Relaxed structures: P63/mmc Ti(0001) on Pm-3m AuZn(111)

7 cells of Ti(0001) on 3 of AuZn(111), with [1-540] along [1-21]; the film is strained by −0.8% and −0.8% in the plane and +0.5% along its normal. The learned potential PET-MAD placed the film on the substrate, for up to three pairs of terminations. DFT then relaxed up to 6 Å on each side of the interface, with the rest of the substrate held and the rest of the film rigid, and the same atoms of each slab alone.

The interface (Au21Ti35Zn21), relaxed in r2SCAN+rVV10:
77
Lattice="0 7.691 0 -6.6606 -3.8455 0 0 0 35.84" pbc="T T F"
Zn -6.658 1.278 6.648
Zn -2.218 1.277 6.648
Zn -4.438 5.123 6.648
Au -4.438 -0.005 7.231
Au -6.658 3.841 7.231
Au -2.217 3.841 7.231
Zn -6.657 -1.285 7.983
Zn -4.437 2.56 7.983
Zn -2.217 6.406 7.983
Au -2.222 1.274 9.293
Au -4.442 5.119 9.293
Au -0.002 5.119 9.293
Zn -4.443 -0.005 10.011
Zn -2.222 3.841 10.011
Zn -0.002 7.686 10.011
Au -4.444 2.559 10.905
Au -0.003 2.559 10.905
Au -2.223 6.404 10.905
Zn -4.44 -2.564 11.879
Zn -2.22 1.282 11.879
Zn 0 5.127 11.879
Au -4.44 0 12.786
Au 0 0 12.786
Au -2.22 3.845 12.786
Zn -4.439 2.563 13.485
Zn -2.221 -1.277 13.674
Zn -0.001 2.565 13.67
Au -6.632 1.295 14.636
Au -2.251 1.314 14.635
Au -4.449 5.094 14.636
Zn -4.442 -0.083 15.433
Zn -0.084 0.045 15.438
Zn -2.148 3.893 15.438
Au -4.451 2.569 16.036
Au -2.232 -1.274 16.46
Au -0.005 2.571 16.463
Zn -1.838 1.042 17.648
Zn -0.411 4.926 17.642
Zn -4.428 -2.099 17.652
Au -4.501 0.575 17.993
Au -2.693 3.516 17.995
Au -6.14 3.617 17.999
Ti -2.223 -1.275 19.47
Ti -5.073 -0.845 20.121
Ti -0.424 0.974 20.124
Ti -3.121 1.538 20.091
Ti -5.995 1.938 20.09
Ti -1.176 3.729 20.119
Ti -4.208 4.233 20.095
Ti -3.421 -0.212 22.192
Ti -2.545 4.844 22.196
Ti -0.701 6.918 22.195
Ti -4.446 2.568 22.337
Ti -5.443 -2.421 22.355
Ti -6.285 0.354 22.352
Ti -1.608 2.085 22.353
Ti -2.224 -1.279 24.637
Ti -5.078 -0.73 24.637
Ti -0.321 0.918 24.637
Ti -3.175 1.468 24.637
Ti -6.03 2.017 24.637
Ti -1.272 3.665 24.637
Ti -4.127 4.214 24.637
Ti -5.397 -2.377 27.013
Ti -3.494 -0.18 27.013
Ti -6.348 0.37 27.013
Ti -1.591 2.018 27.013
Ti -4.445 2.567 27.013
Ti -2.542 4.765 27.013
Ti -0.639 6.962 27.013
Ti -2.236 -1.279 29.192
Ti -5.09 -0.729 29.192
Ti -0.333 0.919 29.192
Ti -3.187 1.468 29.192
Ti -6.042 2.017 29.192
Ti -1.284 3.665 29.192
Ti -4.139 4.215 29.192

The strained slab of P63/mmc Ti(0001) alone (Ti35), relaxed in r2SCAN+rVV10:
35
Lattice="0 7.691 0 -6.6606 -3.8455 0 0 0 22.4" pbc="T T F"
Ti -2.211 -1.272 6.657
Ti -5.066 -0.723 6.659
Ti -0.309 0.925 6.657
Ti -3.163 1.474 6.656
Ti -6.017 2.023 6.657
Ti -1.26 3.672 6.658
Ti -4.116 4.22 6.659
Ti -5.384 -2.371 8.823
Ti -3.479 -0.173 8.822
Ti -6.335 0.376 8.823
Ti -1.578 2.025 8.822
Ti -4.431 2.572 8.823
Ti -2.529 4.772 8.822
Ti -0.625 6.968 8.822
Ti -2.21 -1.275 11.199
Ti -5.064 -0.725 11.199
Ti -0.307 0.923 11.199
Ti -3.161 1.472 11.199
Ti -6.016 2.022 11.199
Ti -1.258 3.67 11.199
Ti -4.113 4.219 11.199
Ti -5.383 -2.373 13.574
Ti -3.48 -0.175 13.574
Ti -6.334 0.374 13.574
Ti -1.577 2.022 13.574
Ti -4.431 2.572 13.574
Ti -2.528 4.769 13.574
Ti -0.625 6.967 13.574
Ti -2.222 -1.274 15.753
Ti -5.076 -0.725 15.753
Ti -0.319 0.923 15.753
Ti -3.173 1.473 15.753
Ti -6.028 2.022 15.753
Ti -1.27 3.67 15.753
Ti -4.125 4.219 15.753

The interface (Au21Ti35Zn21), relaxed in r2SCAN+rVV10:
77
Lattice="0 7.691 0 -6.6606 -3.8455 0 0 0 35.84" pbc="T T F"
Au -6.658 -1.286 6.702
Au -4.438 2.559 6.702
Au -2.218 6.405 6.702
Zn -6.659 1.279 7.107
Zn -2.218 1.279 7.107
Zn -4.439 5.125 7.107
Au -4.44 -0.005 8.077
Au -2.22 3.841 8.077
Au 0 7.686 8.077
Zn -2.226 -1.285 9.252
Zn -4.446 2.561 9.252
Zn -0.006 2.561 9.252
Au -4.446 -2.567 9.987
Au -2.225 1.279 9.987
Au -0.005 5.124 9.987
Zn -4.444 0 10.888
Zn -0.003 0.001 10.888
Zn -2.223 3.846 10.888
Au -2.22 -1.282 11.849
Au -4.44 2.564 11.849
Au 0 2.564 11.849
Zn -4.44 -2.564 12.755
Zn -2.22 1.282 12.755
Zn 0 5.127 12.755
Au -2.229 3.851 13.464
Au 0 0.002 13.615
Au -4.444 0.007 13.651
Zn -4.379 2.604 14.664
Zn -0.065 2.597 14.663
Zn -2.211 6.34 14.662
Au -4.514 -2.496 15.418
Au -2.236 1.182 15.424
Au -6.562 1.32 15.423
Zn -2.209 3.841 16.019
Zn -6.647 3.847 16.35
Zn -4.429 -0.006 16.523
Au -6.193 -1.619 17.724
Au -2.144 -0.729 17.717
Au -4.946 2.332 17.717
Zn -2.272 2.063 17.864
Zn -0.638 4.671 17.863
Zn -3.714 4.785 17.861
Ti -6.652 3.837 19.688
Ti -4.769 -1.635 20.011
Ti -2.858 0.513 20.007
Ti -5.669 1.094 20.005
Ti -0.926 2.829 20.049
Ti -3.726 3.23 20.044
Ti -1.978 5.458 20.045
Ti -1.216 1.051 22.142
Ti -5.127 4.369 22.142
Ti -0.297 6.095 22.142
Ti -3.199 -1.122 22.257
Ti -6.016 -0.512 22.257
Ti -4.08 1.622 22.256
Ti -2.214 3.843 22.295
Ti -4.75 -1.655 24.568
Ti -2.846 0.543 24.568
Ti -5.701 1.092 24.568
Ti -0.943 2.74 24.568
Ti -3.798 3.29 24.568
Ti -6.652 3.839 24.568
Ti -1.895 5.487 24.568
Ti -3.165 -1.104 26.944
Ti -6.019 -0.555 26.944
Ti -1.262 1.093 26.944
Ti -4.116 1.642 26.944
Ti -2.213 3.84 26.944
Ti -5.068 4.389 26.944
Ti -0.31 6.037 26.944
Ti -4.762 -1.654 29.122
Ti -2.858 0.543 29.122
Ti -5.713 1.093 29.122
Ti -0.955 2.741 29.122
Ti -3.81 3.29 29.122
Ti -1.907 5.488 29.122
Ti -0.004 7.685 29.122
